Relaxed structures: P63/mmc Co(0001) on Pnma SrCO3(100)

8 cells of Co(0001) on 1 of SrCO3(100), with [11-20] along [010]; the film is strained by +3.5% and −1.6% in the plane and −1.1% along its normal. The learned potential PET-MAD placed the film on the substrate, for up to three pairs of terminations. DFT then relaxed up to 6 Å on each side of the interface, with the rest of the substrate held and the rest of the film rigid, and the same atoms of each slab alone.

The strained slab of P63/mmc Co(0001) alone (Co48), relaxed in r2SCAN+rVV10:
48
Lattice="5.1074 0 0 0 8.4067 0 0 0 23.04" pbc="T T F"
Co 1.271 0.63 6.609
Co 3.825 0.63 6.609
Co 2.548 2.731 6.609
Co 5.101 2.731 6.609
Co 1.271 4.833 6.609
Co 3.825 4.833 6.609
Co 2.548 6.935 6.609
Co 5.101 6.935 6.609
Co 2.548 1.272 8.517
Co 5.101 1.272 8.517
Co 1.271 3.374 8.517
Co 3.824 3.374 8.517
Co 2.548 5.476 8.517
Co 5.101 5.476 8.517
Co 1.271 7.577 8.517
Co 3.824 7.577 8.517
Co 1.271 0.663 10.558
Co 3.824 0.664 10.558
Co 2.548 2.765 10.558
Co 5.101 2.765 10.558
Co 1.271 4.867 10.558
Co 3.824 4.867 10.558
Co 2.548 6.969 10.558
Co 5.101 6.969 10.558
Co 2.548 1.308 12.51
Co 5.101 1.308 12.51
Co 1.271 3.41 12.51
Co 3.825 3.41 12.51
Co 2.548 5.511 12.51
Co 5.101 5.511 12.51
Co 1.271 7.613 12.51
Co 3.825 7.613 12.51
Co 1.271 0.608 14.49
Co 3.825 0.608 14.49
Co 2.548 2.709 14.49
Co 5.101 2.709 14.49
Co 1.271 4.811 14.49
Co 3.825 4.811 14.49
Co 2.548 6.913 14.49
Co 5.101 6.913 14.49
Co 2.548 1.308 16.47
Co 5.101 1.308 16.47
Co 1.271 3.41 16.47
Co 3.825 3.41 16.47
Co 2.548 5.511 16.47
Co 5.101 5.511 16.47
Co 1.271 7.613 16.47
Co 3.825 7.613 16.47
